Relaxed crystal structures

Hf5NbC5 (C2/m), relaxed in r2SCAN:
{"group": "C2/m", "cell": {"a": 10.275, "b": 4.597, "c": 6.526, "beta": 108.44}, "sites": [["Hf", "2a", 0, 0, 0], ["Hf", "4i", 0.3251, 0, 0.1712], ["Hf", "4i", 0.3302, 0, 0.6552], ["Nb", "2c", 0, 0, 0.5], ["C", "2d", 0, 0.5, 0.5], ["C", "4i", 0.1649, 0, 0.8322], ["C", "4i", 0.1668, 0, 0.3342]]}

Hf2Nb3C2 (I4/mmm), relaxed in r2SCAN:
{"group": "I4/mmm", "cell": {"a": 3.315, "c": 19.435}, "sites": [["Nb", "2a", 0, 0, 0], ["Nb", "4e", 0, 0, 0.4199], ["Hf", "4e", 0, 0, 0.1932], ["C", "4e", 0, 0, 0.3093]]}

HfNbC2 (P4/mmm), relaxed in r2SCAN:
{"group": "P4/mmm", "cell": {"a": 3.226, "c": 4.543}, "sites": [["Hf", "1a", 0, 0, 0], ["Nb", "1d", 0.5, 0.5, 0.5], ["C", "1c", 0.5, 0.5, 0], ["C", "1b", 0, 0, 0.5]]}

Hf4C3 (Pm-3m), relaxed in r2SCAN:
{"group": "Pm-3m", "cell": {"a": 4.621}, "sites": [["Hf", "1a", 0, 0, 0], ["Hf", "3c", 0, 0.5, 0.5], ["C", "3d", 0.5, 0, 0]]}

Hf2NbC3 (P63/mmc), relaxed in r2SCAN:
{"group": "P6_3/mmc", "cell": {"a": 3.23, "c": 16.287}, "sites": [["Nb", "2a", 0, 0, 0], ["Hf", "4f", "1/3", "2/3", 0.6606], ["C", "4f", "1/3", "2/3", 0.0797], ["C", "2b", 0, 0, 0.25]]}

HfNb2C3 (P63/mmc), relaxed in r2SCAN:
{"group": "P6_3/mmc", "cell": {"a": 3.197, "c": 15.741}, "sites": [["C", "2a", 0, 0, 0], ["C", "4f", "1/3", "2/3", 0.6606], ["Nb", "4f", "1/3", "2/3", 0.084], ["Hf", "2b", 0, 0, 0.25]]}

HfC (P63/mmc), relaxed in r2SCAN:
{"group": "P6_3/mmc", "cell": {"a": 3.282, "c": 16.07}, "sites": [["C", "2a", 0, 0, 0], ["C", "4f", "1/3", "2/3", 0.6649], ["Hf", "4f", "1/3", "2/3", 0.083], ["Hf", "2b", 0, 0, 0.25]]}

Hf2NbC3 (P63mc), relaxed in r2SCAN:
{"group": "P6_3mc", "cell": {"a": 3.233, "c": 15.949}, "sites": [["C", "2a", 0, 0, 0], ["Nb", "2b", "1/3", "2/3", 0.0815], ["C", "2b", "1/3", "2/3", 0.6577], ["Hf", "2a", 0, 0, 0.2457], ["C", "2b", "1/3", "2/3", 0.8322], ["Hf", "2b", "1/3", "2/3", 0.4136]]}

Hf6Nb2C7 (Fm-3m), relaxed in r2SCAN:
{"group": "Fm-3m", "cell": {"a": 9.167}, "sites": [["Hf", "24e", 0.2546, 0, 0], ["Nb", "8c", 0.25, 0.25, 0.25], ["C", "4b", 0.5, 0.5, 0.5], ["C", "24d", 0, 0.25, 0.25]]}

Hf10Nb6C15 (Im-3m), relaxed in r2SCAN:
{"group": "Im-3m", "cell": {"a": 9.147}, "sites": [["Hf", "12e", 0.2605, 0, 0], ["Hf", "8c", 0.25, 0.25, 0.25], ["Nb", "12d", 0.25, 0, 0.5], ["C", "6b", 0, 0.5, 0.5], ["C", "24h", 0, 0.2506, 0.2506]]}

Hf3NbC4 (P63/mmc), relaxed in r2SCAN:
{"group": "P6_3/mmc", "cell": {"a": 3.246, "c": 21.302}, "sites": [["Nb", "2a", 0, 0, 0], ["C", "4f", "1/3", "2/3", 0.0591], ["Hf", "4f", "1/3", "2/3", 0.6245], ["C", "4e", 0, 0, 0.1849], ["Hf", "2c", "1/3", "2/3", 0.25]]}

Hf3NbC4 (P63/mmc), relaxed in PBEsol:
{"group": "P6_3/mmc", "cell": {"a": 3.225, "c": 21.121}, "sites": [["Nb", "2a", 0, 0, 0], ["C", "4f", "1/3", "2/3", 0.0591], ["Hf", "4f", "1/3", "2/3", 0.6244], ["C", "4e", 0, 0, 0.1851], ["Hf", "2c", "1/3", "2/3", 0.25]]}
